Relaxed point defects in Mg5ZnO6 (C2/m)

Each is one defect in a periodic cell, named by the atoms that it adds and removes. Nearby atoms may have rearranged, and its site needn't be the most stable one. Unless it was free, the lattice is the bulk crystal's, which may come from another functional.

One interstitial Ne atom (Mg40NeO48Zn8, charge +1, atomic moments summing to 0.9 μB), relaxed in r2SCAN:
97
Lattice="3.4586 0 -9.7303 -10.3287 0 -0.0095 -3.4351 8.9404 -4.8699" pbc="T T T"
Mg -10.281 8.929 -14.577
Mg -5.156 8.938 -14.563
O -9.44 7.429 -13.378
O -4.274 7.432 -13.408
O -6.836 8.922 -13.369
Mg -3.327 5.93 -12.26
Mg -8.601 5.942 -12.2
Mg -5.984 7.385 -12.205
Mg -0.81 7.443 -12.169
Zn -8.562 8.932 -12.153
O -5.035 5.681 -11.363
O -5.136 2.912 -10.952
O -7.828 4.395 -10.964
O -2.488 7.427 -10.965
O 0.011 2.937 -10.923
O -2.555 4.45 -10.948
O 0.044 5.968 -10.928
O -7.675 7.354 -10.883
O -10.3 8.936 -10.943
O -5.133 8.875 -10.872
Mg -4.286 4.439 -9.806
Mg -4.29 1.464 -9.724
Mg 0.861 1.486 -9.689
Mg -6.871 2.956 -9.75
Mg -1.726 2.974 -9.729
Mg 0.787 4.407 -9.733
Mg -7.208 5.729 -9.739
Mg -1.688 5.927 -9.743
Ne -5.576 6.691 -9.741
Mg -9.466 7.469 -9.722
Mg -3.952 7.672 -9.719
O -6.021 4.522 -8.595
O -3.479 6.043 -8.587
O 1.782 0.004 -8.521
O -6.019 1.518 -8.534
O -0.875 1.51 -8.492
O -8.608 2.963 -8.529
O -3.455 2.964 -8.535
O -0.85 4.459 -8.525
O -8.668 5.97 -8.496
O -11.198 7.427 -8.539
O -6.109 7.713 -8.117
Zn 0.032 0 -7.33
Mg -7.718 1.488 -7.312
Mg -2.569 1.472 -7.273
Mg -5.149 2.984 -7.325
Mg 0.005 2.968 -7.286
Zn -7.748 4.455 -7.259
Zn -2.586 4.466 -7.323
Mg -10.343 5.954 -7.296
Mg -5.167 6.014 -7.266
Mg -2.551 7.455 -7.266
Mg -7.816 7.469 -7.206
O -4.262 1.491 -6.065
O 0.895 1.495 -6.068
O -6.839 2.945 -6.104
O -1.697 2.941 -6.066
O -9.497 4.452 -6.075
O -4.311 4.474 -6.102
O -6.874 5.966 -6.059
O -1.713 5.967 -6.088
O -12.055 8.93 -6.054
O -9.474 7.423 -6.047
O -4.248 7.44 -6.035
Mg -8.504 0.049 -4.863
Mg -5.988 1.48 -4.869
Mg -8.574 2.97 -4.909
Mg -3.428 2.991 -4.874
Mg -5.99 4.458 -4.906
Mg -0.871 4.469 -4.89
Mg -8.596 5.93 -4.871
Mg -3.425 5.946 -4.87
Mg -11.187 7.451 -4.866
Mg -6.011 7.47 -4.868
Mg -3.432 0.015 -4.791
Mg -0.845 1.504 -4.847
O -7.672 4.41 -3.758
O -7.724 1.519 -3.674
O -10.328 2.962 -3.671
O -5.154 2.956 -3.681
O -2.556 4.467 -3.684
O -10.361 5.959 -3.703
O -5.135 5.974 -3.69
O -5.161 0.004 -3.648
O 0.114 0.065 -3.633
O -2.582 1.546 -3.646
Zn -9.475 4.359 -2.563
Mg -6.862 2.963 -2.453
Zn -6.888 0.002 -2.42
Mg -9.424 1.482 -2.43
Mg -4.313 1.493 -2.413
Mg -1.75 2.975 -2.438
Zn -4.289 4.449 -2.447
Zn -1.7 0.1 -2.305
O -6.023 1.498 -1.186
O -0.845 1.498 -1.196
O -3.501 0.047 -1.11
